Relaxed structures from a DFT study of SiI4 adsorbed on bare NiSi(010), in the setting Pnma, whose b is the shortest axis

They can include metastable forms and reference structures, such as a clean host or a free molecule. Learned potentials proposed many of the starting structures, and made any amorphous part.

A slab (I4Ni40Si41), relaxed in r2SCAN+rVV10 with the first 32 atoms held:
85
Lattice="10.1792 0 0 0 11.0949 0 0 0 28" pbc="T T F"
Si 4.181 0.468 5
Si 9.271 0.468 5
Si 1.636 2.305 5
Si 6.726 2.305 5
Ni 5.048 3.819 5
Ni 10.138 3.819 5
Ni 2.503 4.502 5
Ni 7.593 4.502 5
Si 4.181 6.016 5
Si 9.271 6.016 5
Si 1.636 7.853 5
Si 6.726 7.853 5
Ni 5.048 9.367 5
Ni 10.138 9.367 5
Ni 2.503 10.049 5
Ni 7.593 10.049 5
Ni 2.586 1.046 6.674
Ni 7.676 1.046 6.674
Ni 0.041 1.728 6.674
Ni 5.131 1.728 6.674
Si 3.453 3.242 6.674
Si 8.543 3.242 6.674
Si 0.908 5.079 6.674
Si 5.998 5.079 6.674
Ni 2.586 6.593 6.674
Ni 7.676 6.593 6.674
Ni 0.041 7.276 6.674
Ni 5.131 7.276 6.674
Si 3.453 8.79 6.674
Si 8.543 8.79 6.674
Si 0.908 10.627 6.674
Si 5.998 10.627 6.674
Si 4.149 5.85 8.199
Si 9.28 5.856 8.209
Si 1.654 7.984 8.218
Si 6.736 8.033 8.184
Ni 10.116 9.448 8.34
Ni 2.491 10.122 8.346
Si 4.171 0.57 8.404
Si 9.268 0.562 8.415
Si 1.608 2.235 8.382
Si 6.712 2.223 8.417
Ni 5.02 3.732 8.391
Ni 10.115 3.738 8.377
Ni 2.448 4.405 8.388
Ni 7.57 4.411 8.37
Ni 5.018 9.488 8.386
Ni 7.579 10.153 8.358
Ni 7.676 6.629 9.637
Ni 0.048 7.261 9.633
Ni 5.131 7.282 9.579
Ni 2.584 6.585 9.726
Si 5.978 5.177 9.908
Si 3.402 8.721 9.937
Si 8.53 8.735 9.91
Si 0.885 5.124 10.024
Ni 2.541 1.076 10.098
Si 0.93 10.543 10.143
Ni 7.651 1.123 10.228
Ni 0.007 1.657 10.229
Ni 5.072 1.703 10.238
Si 3.413 3.325 10.232
Si 8.663 3.365 10.217
Si 6.083 10.572 10.17
Si 4.119 0.034 11.543
Ni 7.557 4.955 11.527
Si 4.329 6.441 11.52
Si 9.337 6.456 11.546
Ni 10.092 8.934 11.539
Ni 5.023 8.953 11.487
Si 6.675 2.766 11.565
Ni 4.976 4.189 11.586
Si 1.705 7.483 11.622
Si 6.831 7.483 11.609
Ni 2.408 9.72 11.638
Ni 7.548 9.699 11.62
Si 9.241 0.05 11.654
Si 1.541 2.649 11.693
Ni 10.088 4.236 11.822
Ni 2.475 5.021 11.762
I 2.233 1.192 13.755
I 9.398 3.827 14.282
I 3.03 5.01 14.347
I 0.136 7.649 15.014
Si 0.825 5.326 15.804

A slab (I4Ni40Si41), relaxed in r2SCAN+rVV10 with the first 32 atoms held:
85
Lattice="10.1792 0 0 0 11.0949 0 0 0 28" pbc="T T F"
Si 4.181 0.468 5
Si 9.271 0.468 5
Si 1.636 2.305 5
Si 6.726 2.305 5
Ni 5.048 3.819 5
Ni 10.138 3.819 5
Ni 2.503 4.502 5
Ni 7.593 4.502 5
Si 4.181 6.016 5
Si 9.271 6.016 5
Si 1.636 7.853 5
Si 6.726 7.853 5
Ni 5.048 9.367 5
Ni 10.138 9.367 5
Ni 2.503 10.049 5
Ni 7.593 10.049 5
Ni 2.586 1.046 6.674
Ni 7.676 1.046 6.674
Ni 0.041 1.728 6.674
Ni 5.131 1.728 6.674
Si 3.453 3.242 6.674
Si 8.543 3.242 6.674
Si 0.908 5.079 6.674
Si 5.998 5.079 6.674
Ni 2.586 6.593 6.674
Ni 7.676 6.593 6.674
Ni 0.041 7.276 6.674
Ni 5.131 7.276 6.674
Si 3.453 8.79 6.674
Si 8.543 8.79 6.674
Si 0.908 10.627 6.674
Si 5.998 10.627 6.674
Si 9.273 5.838 8.18
Si 4.2 5.861 8.206
Si 1.626 8.044 8.186
Si 6.705 8.025 8.19
Si 4.171 0.567 8.418
Si 9.266 0.578 8.438
Si 1.62 2.198 8.413
Si 6.701 2.2 8.415
Ni 5.03 3.73 8.37
Ni 10.121 3.713 8.389
Ni 2.482 4.394 8.37
Ni 7.557 4.392 8.353
Ni 4.995 9.46 8.351
Ni 10.094 9.482 8.385
Ni 7.577 10.142 8.36
Ni 2.483 10.155 8.388
Ni 2.586 6.626 9.571
Ni 7.672 6.602 9.579
Ni 0.017 7.267 9.618
Ni 5.123 7.274 9.681
Si 0.885 5.173 9.896
Si 5.969 5.151 9.927
Si 3.416 8.729 9.991
Si 8.467 8.72 9.96
Ni 2.547 1.106 10.224
Ni 7.631 1.09 10.214
Ni 5.09 1.66 10.248
Si 3.495 3.317 10.186
Si 8.578 3.297 10.171
Si 1.013 10.5 10.218
Si 6.047 10.502 10.152
Ni 0.011 1.646 10.307
Ni 7.576 4.942 11.505
Ni 2.461 4.981 11.494
Si 1.695 7.368 11.523
Si 6.848 7.369 11.546
Ni 10.097 8.898 11.529
Si 6.678 2.747 11.626
Ni 4.98 4.186 11.632
Ni 10.075 4.187 11.588
Si 4.275 6.408 11.632
Si 9.375 6.409 11.593
Si 4.145 11.063 11.589
Si 9.187 11.068 11.564
Si 1.609 2.753 11.651
Ni 5.03 8.824 11.655
Ni 7.476 9.649 11.742
Ni 2.442 9.601 11.796
I 5.835 10.317 13.758
I 2.676 2.599 14.098
I 1.525 9.868 14.203
Si 2.848 0.436 15.808
I 0.941 0.954 17.355

A slab (I4Ni40Si41), relaxed in r2SCAN+rVV10 with the first 32 atoms held:
85
Lattice="10.1792 0 0 0 11.0949 0 0 0 28" pbc="T T F"
Si 4.181 0.468 5
Si 9.271 0.468 5
Si 1.636 2.305 5
Si 6.726 2.305 5
Ni 5.048 3.819 5
Ni 10.138 3.819 5
Ni 2.503 4.502 5
Ni 7.593 4.502 5
Si 4.181 6.016 5
Si 9.271 6.016 5
Si 1.636 7.853 5
Si 6.726 7.853 5
Ni 5.048 9.367 5
Ni 10.138 9.367 5
Ni 2.503 10.049 5
Ni 7.593 10.049 5
Ni 2.586 1.046 6.674
Ni 7.676 1.046 6.674
Ni 0.041 1.728 6.674
Ni 5.131 1.728 6.674
Si 3.453 3.242 6.674
Si 8.543 3.242 6.674
Si 0.908 5.079 6.674
Si 5.998 5.079 6.674
Ni 2.586 6.593 6.674
Ni 7.676 6.593 6.674
Ni 0.041 7.276 6.674
Ni 5.131 7.276 6.674
Si 3.453 8.79 6.674
Si 8.543 8.79 6.674
Si 0.908 10.627 6.674
Si 5.998 10.627 6.674
Si 4.173 5.822 8.172
Si 9.262 5.829 8.19
Si 1.632 8.031 8.185
Si 6.727 8.049 8.171
Si 4.174 0.596 8.439
Si 9.263 0.573 8.409
Si 1.634 2.206 8.426
Si 6.7 2.208 8.404
Ni 5.023 3.711 8.374
Ni 10.116 3.713 8.389
Ni 2.468 4.393 8.363
Ni 7.542 4.387 8.383
Ni 5.013 9.498 8.381
Ni 10.104 9.48 8.381
Ni 2.491 10.156 8.361
Ni 7.576 10.157 8.368
Ni 5.121 7.259 9.536
Ni 2.582 6.608 9.605
Ni 7.649 6.612 9.579
Ni 0.036 7.253 9.605
Si 0.886 5.161 9.914
Si 3.415 8.711 9.898
Si 8.499 8.689 9.904
Si 5.93 5.15 9.956
Ni 2.572 1.123 10.246
Ni 7.636 1.097 10.171
Ni 10.17 1.681 10.233
Si 8.534 3.308 10.201
Si 3.577 3.377 10.225
Si 1 10.561 10.186
Si 6.044 10.562 10.201
Ni 5.115 1.673 10.303
Si 1.58 2.769 11.549
Ni 2.471 4.983 11.539
Ni 7.559 4.988 11.504
Si 4.254 6.514 11.501
Ni 5.019 8.892 11.468
Ni 10.112 8.933 11.476
Si 4.121 0.023 11.638
Ni 10.061 4.189 11.596
Si 9.364 6.426 11.578
Si 1.698 7.415 11.585
Si 6.814 7.409 11.573
Ni 2.441 9.628 11.636
Ni 7.522 9.639 11.617
Si 9.205 11.094 11.554
Si 6.69 2.759 11.742
Ni 4.992 4.286 11.791
I 7.643 1.962 13.962
I 4.084 4.246 14.22
I 4.019 0.123 14.25
Si 4.562 2.269 15.939
I 2.329 2.341 17.102

A slab (I4Ni40Si41), relaxed in r2SCAN+rVV10 with the first 32 atoms held:
85
Lattice="10.1792 0 0 0 11.0949 0 0 0 28" pbc="T T F"
Si 4.181 0.468 5
Si 9.271 0.468 5
Si 1.636 2.305 5
Si 6.726 2.305 5
Ni 5.048 3.819 5
Ni 10.138 3.819 5
Ni 2.503 4.502 5
Ni 7.593 4.502 5
Si 4.181 6.016 5
Si 9.271 6.016 5
Si 1.636 7.853 5
Si 6.726 7.853 5
Ni 5.048 9.367 5
Ni 10.138 9.367 5
Ni 2.503 10.049 5
Ni 7.593 10.049 5
Ni 2.586 1.046 6.674
Ni 7.676 1.046 6.674
Ni 0.041 1.728 6.674
Ni 5.131 1.728 6.674
Si 3.453 3.242 6.674
Si 8.543 3.242 6.674
Si 0.908 5.079 6.674
Si 5.998 5.079 6.674
Ni 2.586 6.593 6.674
Ni 7.676 6.593 6.674
Ni 0.041 7.276 6.674
Ni 5.131 7.276 6.674
Si 3.453 8.79 6.674
Si 8.543 8.79 6.674
Si 0.908 10.627 6.674
Si 5.998 10.627 6.674
Si 4.159 5.816 8.165
Si 9.278 5.851 8.213
Si 1.636 8.003 8.192
Si 6.735 8.051 8.178
Ni 10.104 9.448 8.318
Si 4.154 0.577 8.405
Si 9.268 0.568 8.425
Si 1.626 2.205 8.429
Si 6.718 2.21 8.416
Ni 5.023 3.717 8.376
Ni 10.121 3.729 8.369
Ni 2.446 4.388 8.367
Ni 7.564 4.394 8.403
Ni 5.003 9.498 8.384
Ni 2.489 10.132 8.352
Ni 7.572 10.167 8.41
Ni 5.11 7.276 9.512
Ni 2.579 6.581 9.627
Ni 7.663 6.624 9.615
Ni 0.056 7.258 9.653
Si 5.93 5.176 9.937
Si 3.381 8.724 9.948
Si 8.552 8.714 9.917
Si 0.885 5.109 10.005
Si 0.964 10.515 10.13
Ni 2.577 1.084 10.218
Ni 0.037 1.657 10.249
Ni 5.073 1.704 10.198
Si 3.441 3.348 10.228
Si 8.685 3.356 10.236
Si 6 10.592 10.195
Ni 7.625 1.136 10.26
Si 6.629 2.837 11.527
Ni 7.562 4.973 11.502
Si 4.29 6.534 11.468
Ni 5.022 8.892 11.479
Si 9.244 0.042 11.575
Si 9.349 6.451 11.595
Si 1.722 7.412 11.556
Si 6.846 7.472 11.587
Ni 10.099 8.887 11.609
Ni 7.537 9.709 11.575
Si 4.135 0.025 11.698
Si 1.594 2.63 11.744
Ni 4.942 4.285 11.725
Ni 2.482 5.051 11.671
Ni 2.391 9.667 11.711
Ni 10.097 4.232 11.796
I 0.838 10.398 13.769
I 4.907 0.665 14.024
I 3.601 4.427 14.039
Si 1.925 2.208 14.129
I 9.705 3.484 14.255

A slab (I4Ni40Si41), relaxed in r2SCAN+rVV10 with the first 32 atoms held:
85
Lattice="10.1792 0 0 0 11.0949 0 0 0 28" pbc="T T F"
Si 4.181 0.468 5
Si 9.271 0.468 5
Si 1.636 2.305 5
Si 6.726 2.305 5
Ni 5.048 3.819 5
Ni 10.138 3.819 5
Ni 2.503 4.502 5
Ni 7.593 4.502 5
Si 4.181 6.016 5
Si 9.271 6.016 5
Si 1.636 7.853 5
Si 6.726 7.853 5
Ni 5.048 9.367 5
Ni 10.138 9.367 5
Ni 2.503 10.049 5
Ni 7.593 10.049 5
Ni 2.586 1.046 6.674
Ni 7.676 1.046 6.674
Ni 0.041 1.728 6.674
Ni 5.131 1.728 6.674
Si 3.453 3.242 6.674
Si 8.543 3.242 6.674
Si 0.908 5.079 6.674
Si 5.998 5.079 6.674
Ni 2.586 6.593 6.674
Ni 7.676 6.593 6.674
Ni 0.041 7.276 6.674
Ni 5.131 7.276 6.674
Si 3.453 8.79 6.674
Si 8.543 8.79 6.674
Si 0.908 10.627 6.674
Si 5.998 10.627 6.674
Si 4.163 5.822 8.165
Si 9.269 5.838 8.195
Si 1.638 8.009 8.198
Si 6.728 8.055 8.169
Si 4.15 0.579 8.402
Si 9.278 0.576 8.433
Si 1.632 2.204 8.425
Si 6.707 2.209 8.408
Ni 5.021 3.72 8.373
Ni 10.122 3.717 8.394
Ni 2.46 4.392 8.36
Ni 7.551 4.391 8.386
Ni 5 9.505 8.39
Ni 10.11 9.462 8.353
Ni 2.483 10.139 8.358
Ni 7.58 10.169 8.395
Ni 5.105 7.284 9.506
Ni 2.59 6.592 9.636
Ni 7.652 6.615 9.592
Ni 0.047 7.24 9.627
Si 0.911 5.139 9.947
Si 5.923 5.176 9.941
Si 8.523 8.689 9.896
Si 3.372 8.732 9.957
Ni 2.572 1.109 10.232
Ni 7.62 1.13 10.245
Ni 5.082 1.69 10.192
Si 8.62 3.325 10.195
Si 3.478 3.362 10.23
Si 0.997 10.519 10.174
Si 6.034 10.574 10.189
Ni 0.018 1.655 10.287
Si 6.628 2.844 11.547
Ni 7.583 4.97 11.485
Si 4.27 6.549 11.457
Ni 5.035 8.888 11.472
Ni 10.084 8.908 11.513
Si 9.204 0.011 11.554
Ni 10.098 4.185 11.646
Si 9.384 6.415 11.612
Si 1.684 7.404 11.567
Si 6.849 7.434 11.584
Ni 7.528 9.668 11.592
Si 4.133 11.072 11.616
Si 1.591 2.673 11.709
Ni 4.954 4.314 11.747
Ni 2.461 5.021 11.664
Ni 2.402 9.637 11.771
Si 2.311 1.932 13.907
I 3.709 4.451 14.027
I 1.343 10.483 13.972
I 4.779 0.839 14.118
I 1.109 2.553 15.991

A slab (I4Ni40Si41), relaxed in r2SCAN+rVV10 with the first 32 atoms held:
85
Lattice="10.1792 0 0 0 11.0949 0 0 0 28" pbc="T T F"
Si 4.181 0.468 5
Si 9.271 0.468 5
Si 1.636 2.305 5
Si 6.726 2.305 5
Ni 5.048 3.819 5
Ni 10.138 3.819 5
Ni 2.503 4.502 5
Ni 7.593 4.502 5
Si 4.181 6.016 5
Si 9.271 6.016 5
Si 1.636 7.853 5
Si 6.726 7.853 5
Ni 5.048 9.367 5
Ni 10.138 9.367 5
Ni 2.503 10.049 5
Ni 7.593 10.049 5
Ni 2.586 1.046 6.674
Ni 7.676 1.046 6.674
Ni 0.041 1.728 6.674
Ni 5.131 1.728 6.674
Si 3.453 3.242 6.674
Si 8.543 3.242 6.674
Si 0.908 5.079 6.674
Si 5.998 5.079 6.674
Ni 2.586 6.593 6.674
Ni 7.676 6.593 6.674
Ni 0.041 7.276 6.674
Ni 5.131 7.276 6.674
Si 3.453 8.79 6.674
Si 8.543 8.79 6.674
Si 0.908 10.627 6.674
Si 5.998 10.627 6.674
Si 6.699 2.39 8.249
Si 4.156 0.409 8.288
Si 9.302 0.4 8.293
Si 1.641 2.349 8.31
Ni 7.584 4.556 8.345
Si 4.152 6.038 8.342
Ni 5.034 9.323 8.314
Ni 10.145 9.334 8.33
Ni 10.136 3.846 8.376
Ni 5.01 3.865 8.393
Ni 2.484 4.53 8.372
Si 9.273 6.046 8.362
Si 1.646 7.821 8.372
Si 6.758 7.826 8.361
Ni 2.475 10.016 8.373
Ni 7.589 10.009 8.357
Ni 7.642 1.042 9.789
Ni 2.592 1.058 9.946
Ni 0.044 1.685 9.923
Ni 5.135 1.71 9.864
Si 8.499 3.166 9.92
Si 5.965 10.62 9.936
Ni 5.135 7.277 9.994
Si 3.416 3.229 10.054
Si 0.941 5.074 10.106
Si 6.039 5.122 10.055
Ni 2.587 6.637 10.127
Ni 7.714 6.645 10.146
Ni 0.059 7.259 10.055
Si 3.469 8.823 10.09
Si 8.692 8.871 10.085
Si 0.871 10.632 10.057
Si 4.311 0.487 11.547
Ni 10.04 3.649 11.462
Ni 5.083 3.703 11.466
Ni 7.554 4.351 11.521
Si 6.751 8.098 11.507
Ni 7.526 10.197 11.468
Si 9.107 0.707 11.636
Si 1.62 2.28 11.587
Si 4.191 5.81 11.601
Ni 5.005 9.446 11.638
Ni 2.49 10.201 11.607
Si 6.835 2.184 11.657
Ni 2.427 4.401 11.747
Si 9.262 5.788 11.671
Si 1.642 8.113 11.654
Ni 10.034 9.619 11.778
Si 0.519 6.837 13.182
I 4.88 7.445 13.658
I 2.009 0.851 13.762
I 9.488 8.765 14.336
I 1.835 4.94 14.361

A slab (I4Ni40Si41), relaxed in rev-vdW-DF2 with the first 32 atoms held:
85
Lattice="10.2708 0 0 0 11.1947 0 0 0 28.252" pbc="T T F"
Si 4.219 0.472 5.045
Si 9.354 0.472 5.045
Si 1.651 2.326 5.045
Si 6.787 2.326 5.045
Ni 5.093 3.853 5.045
Ni 10.229 3.853 5.045
Ni 2.526 4.543 5.045
Ni 7.661 4.543 5.045
Si 4.219 6.07 5.045
Si 9.354 6.07 5.045
Si 1.651 7.924 5.045
Si 6.787 7.924 5.045
Ni 5.093 9.451 5.045
Ni 10.229 9.451 5.045
Ni 2.526 10.139 5.045
Ni 7.661 10.139 5.045
Ni 2.609 1.055 6.734
Ni 7.745 1.055 6.734
Ni 0.041 1.744 6.734
Ni 5.177 1.744 6.734
Si 3.484 3.271 6.734
Si 8.62 3.271 6.734
Si 0.916 5.125 6.734
Si 6.052 5.125 6.734
Ni 2.609 6.652 6.734
Ni 7.745 6.652 6.734
Ni 0.041 7.341 6.734
Ni 5.177 7.341 6.734
Si 3.484 8.869 6.734
Si 8.62 8.869 6.734
Si 0.916 10.723 6.734
Si 6.052 10.723 6.734
Si 4.187 5.881 8.243
Si 9.349 5.926 8.298
Si 1.637 8.059 8.274
Si 6.79 8.107 8.26
Ni 5.064 3.76 8.444
Ni 10.208 3.774 8.434
Ni 2.468 4.424 8.438
Ni 10.195 9.534 8.393
Ni 2.506 10.215 8.421
Si 4.178 0.577 8.47
Si 9.338 0.572 8.498
Si 1.624 2.225 8.498
Si 6.763 2.237 8.48
Ni 7.632 4.439 8.472
Ni 5.049 9.581 8.451
Ni 7.64 10.249 8.476
Ni 5.156 7.335 9.612
Ni 2.6 6.64 9.726
Ni 7.73 6.692 9.738
Ni 0.053 7.322 9.774
Si 5.997 5.213 10.021
Si 3.425 8.805 10.022
Si 8.639 8.805 10.006
Si 0.901 5.145 10.083
Si 0.978 10.608 10.224
Ni 2.6 1.089 10.288
Ni 7.686 1.14 10.32
Ni 0.037 1.674 10.328
Ni 5.117 1.718 10.264
Si 3.48 3.377 10.31
Si 8.748 3.375 10.307
Si 6.061 10.677 10.271
Ni 7.63 4.976 11.608
Si 4.345 6.568 11.586
Ni 5.072 8.974 11.59
Si 9.308 0.082 11.684
Si 6.682 2.816 11.658
Si 9.444 6.459 11.724
Si 1.741 7.497 11.67
Si 6.937 7.577 11.732
Ni 10.198 9.005 11.716
Ni 7.611 9.82 11.673
Si 4.175 0.03 11.776
Si 1.614 2.627 11.833
Ni 4.995 4.303 11.817
Ni 2.504 5.087 11.769
Ni 2.434 9.752 11.809
Ni 10.197 4.227 11.876
I 0.98 10.396 13.916
I 4.989 0.722 14.102
I 3.616 4.445 14.136
Si 1.956 2.154 14.222
I 9.776 3.408 14.326

A slab (I4Ni40Si41), relaxed in vdW-DF2 with the first 32 atoms held:
85
Lattice="10.5823 0 0 0 11.5342 0 0 0 29.1088" pbc="T T F"
Si 4.347 0.486 5.198
Si 9.638 0.486 5.198
Si 1.701 2.396 5.198
Si 6.992 2.396 5.198
Ni 5.248 3.97 5.198
Ni 10.54 3.97 5.198
Ni 2.602 4.68 5.198
Ni 7.894 4.68 5.198
Si 4.347 6.254 5.198
Si 9.638 6.254 5.198
Si 1.701 8.164 5.198
Si 6.992 8.164 5.198
Ni 5.248 9.738 5.198
Ni 10.54 9.738 5.198
Ni 2.602 10.447 5.198
Ni 7.894 10.447 5.198
Ni 2.688 1.087 6.938
Ni 7.98 1.087 6.938
Ni 0.043 1.796 6.938
Ni 5.334 1.796 6.938
Si 3.59 3.37 6.938
Si 8.881 3.37 6.938
Si 0.944 5.28 6.938
Si 6.236 5.28 6.938
Ni 2.688 6.854 6.938
Ni 7.98 6.854 6.938
Ni 0.043 7.564 6.938
Ni 5.334 7.564 6.938
Si 3.59 9.138 6.938
Si 8.881 9.138 6.938
Si 0.944 11.048 6.938
Si 6.236 11.048 6.938
Si 6.954 2.408 8.627
Si 4.317 6.204 8.62
Si 9.596 6.206 8.621
Si 1.664 8.228 8.609
Si 6.956 8.22 8.617
Ni 2.611 10.449 8.647
Ni 7.905 10.443 8.64
Si 4.322 0.493 8.669
Si 9.64 0.488 8.661
Si 1.665 2.39 8.654
Ni 5.254 3.979 8.66
Ni 10.543 3.974 8.653
Ni 2.607 4.621 8.698
Ni 7.886 4.624 8.709
Ni 5.244 9.789 8.676
Ni 10.54 9.797 8.698
Ni 7.978 1.132 10.337
Si 0.918 5.369 10.331
Ni 2.651 6.918 10.268
Ni 7.931 6.903 10.305
Ni 5.29 7.53 10.296
Ni 10.571 7.533 10.298
Ni 2.679 1.152 10.439
Si 3.662 3.332 10.447
Si 8.944 3.304 10.427
Si 6.208 5.347 10.381
Si 3.565 9.1 10.393
Si 8.841 9.088 10.382
Si 1.09 11.025 10.442
Si 6.317 11.054 10.408
Ni 0.055 1.722 10.501
Ni 5.336 1.724 10.459
Ni 7.876 4.702 11.845
Ni 2.574 4.774 11.796
Si 9.634 0.228 11.926
Ni 10.497 4.106 11.923
Ni 5.245 9.674 11.876
Ni 10.529 9.656 11.861
Si 4.341 0.254 11.98
Si 6.964 2.56 12.046
Ni 5.216 4.081 12.001
Ni 7.848 10.345 12.028
Si 1.684 2.624 12.057
Si 9.592 6.247 12.077
Si 4.327 6.254 12.066
Si 1.686 8.128 12.068
Si 6.975 8.158 12.09
Ni 2.587 10.302 12.1
I 7.551 0.969 14.259
Si 2.001 2.167 14.395
I 1.923 11.18 15.045
I 4.239 3.13 15.216
I 0.189 3.398 15.689

A slab (I4Ni40Si41), relaxed in rev-vdW-DF2 with the first 32 atoms held:
85
Lattice="10.2708 0 0 0 11.1947 0 0 0 28.252" pbc="T T F"
Si 4.219 0.472 5.045
Si 9.354 0.472 5.045
Si 1.651 2.326 5.045
Si 6.787 2.326 5.045
Ni 5.093 3.853 5.045
Ni 10.229 3.853 5.045
Ni 2.526 4.543 5.045
Ni 7.661 4.543 5.045
Si 4.219 6.07 5.045
Si 9.354 6.07 5.045
Si 1.651 7.924 5.045
Si 6.787 7.924 5.045
Ni 5.093 9.451 5.045
Ni 10.229 9.451 5.045
Ni 2.526 10.139 5.045
Ni 7.661 10.139 5.045
Ni 2.609 1.055 6.734
Ni 7.745 1.055 6.734
Ni 0.041 1.744 6.734
Ni 5.177 1.744 6.734
Si 3.484 3.271 6.734
Si 8.62 3.271 6.734
Si 0.916 5.125 6.734
Si 6.052 5.125 6.734
Ni 2.609 6.652 6.734
Ni 7.745 6.652 6.734
Ni 0.041 7.341 6.734
Ni 5.177 7.341 6.734
Si 3.484 8.869 6.734
Si 8.62 8.869 6.734
Si 0.916 10.723 6.734
Si 6.052 10.723 6.734
Si 6.746 2.395 8.334
Si 4.186 0.422 8.366
Si 9.366 0.415 8.369
Si 1.642 2.362 8.383
Ni 10.222 3.879 8.445
Ni 2.503 4.564 8.442
Ni 7.648 4.587 8.411
Si 4.179 6.089 8.411
Si 9.341 6.099 8.429
Si 1.645 7.893 8.439
Si 6.808 7.9 8.428
Ni 5.078 9.415 8.386
Ni 10.232 9.424 8.395
Ni 2.497 10.105 8.445
Ni 7.652 10.103 8.428
Ni 5.053 3.899 8.461
Ni 7.706 1.056 9.904
Ni 2.611 1.065 10.028
Ni 0.036 1.698 10.015
Ni 5.174 1.725 9.969
Si 8.579 3.203 10.008
Si 6.026 10.71 10.035
Si 3.454 3.261 10.138
Si 6.1 5.164 10.134
Ni 0.053 7.32 10.13
Ni 5.184 7.338 10.069
Si 0.883 10.723 10.133
Si 0.951 5.12 10.182
Ni 2.607 6.694 10.191
Ni 7.78 6.706 10.216
Si 3.513 8.901 10.166
Si 8.771 8.952 10.159
Ni 10.129 3.7 11.558
Ni 5.116 3.767 11.572
Ni 7.618 4.396 11.628
Si 6.816 8.154 11.614
Ni 7.602 10.27 11.577
Si 4.331 0.476 11.663
Si 9.211 0.675 11.744
Si 1.625 2.312 11.674
Si 4.209 5.888 11.697
Si 1.655 8.166 11.733
Ni 5.051 9.517 11.745
Ni 2.506 10.272 11.696
Si 6.859 2.229 11.762
Ni 2.445 4.447 11.841
Si 9.333 5.848 11.763
Ni 10.133 9.678 11.866
Si 0.535 6.872 13.278
I 4.807 7.56 13.769
I 2.029 0.836 13.851
I 9.569 8.854 14.402
I 1.867 4.938 14.461

A slab (I4Ni40Si41), relaxed in vdW-DF2 with the first 32 atoms held:
85
Lattice="10.5823 0 0 0 11.5342 0 0 0 29.1088" pbc="T T F"
Si 4.347 0.486 5.198
Si 9.638 0.486 5.198
Si 1.701 2.396 5.198
Si 6.992 2.396 5.198
Ni 5.248 3.97 5.198
Ni 10.54 3.97 5.198
Ni 2.602 4.68 5.198
Ni 7.894 4.68 5.198
Si 4.347 6.254 5.198
Si 9.638 6.254 5.198
Si 1.701 8.164 5.198
Si 6.992 8.164 5.198
Ni 5.248 9.738 5.198
Ni 10.54 9.738 5.198
Ni 2.602 10.447 5.198
Ni 7.894 10.447 5.198
Ni 2.688 1.087 6.938
Ni 7.98 1.087 6.938
Ni 0.043 1.796 6.938
Ni 5.334 1.796 6.938
Si 3.59 3.37 6.938
Si 8.881 3.37 6.938
Si 0.944 5.28 6.938
Si 6.236 5.28 6.938
Ni 2.688 6.854 6.938
Ni 7.98 6.854 6.938
Ni 0.043 7.564 6.938
Ni 5.334 7.564 6.938
Si 3.59 9.138 6.938
Si 8.881 9.138 6.938
Si 0.944 11.048 6.938
Si 6.236 11.048 6.938
Si 4.293 0.437 8.622
Si 9.64 0.443 8.635
Si 1.66 2.421 8.638
Si 6.946 2.455 8.591
Ni 7.9 4.682 8.65
Si 4.299 6.243 8.646
Ni 5.256 9.736 8.642
Ni 10.55 9.75 8.642
Ni 5.243 4.024 8.687
Ni 10.543 4.016 8.683
Ni 2.6 4.654 8.701
Si 9.604 6.262 8.65
Si 1.681 8.162 8.672
Si 6.994 8.168 8.663
Ni 2.591 10.393 8.702
Ni 7.906 10.407 8.661
Ni 7.937 1.119 10.233
Ni 5.318 1.739 10.298
Si 8.869 3.29 10.321
Si 6.241 11.1 10.306
Ni 2.631 1.104 10.374
Ni 0.014 1.738 10.382
Si 3.593 3.266 10.373
Si 0.936 5.383 10.41
Si 6.296 5.363 10.403
Ni 5.323 7.515 10.37
Ni 0.034 7.551 10.379
Si 3.612 9.068 10.404
Si 8.999 9.165 10.43
Si 0.897 11.071 10.416
Ni 2.673 6.919 10.482
Ni 7.997 6.946 10.484
Ni 5.264 3.932 11.792
Ni 10.482 3.956 11.809
Ni 2.564 4.618 11.846
Si 4.327 0.371 11.948
Ni 7.888 4.593 11.881
Ni 5.221 9.804 11.87
Ni 2.558 10.413 11.881
Ni 7.833 10.502 11.86
Si 6.962 8.364 11.978
Si 9.485 0.552 12.061
Si 7.022 2.441 12.054
Si 1.654 2.498 12.061
Si 4.342 6.061 12.063
Si 9.619 6.098 12.129
Si 1.624 8.305 12.14
Ni 10.452 9.934 12.113
Si 0.398 7.119 13.818
I 1.956 1.51 14.478
I 4.935 7.01 14.455
I 9.788 9.21 14.85
I 1.083 5.568 15.705
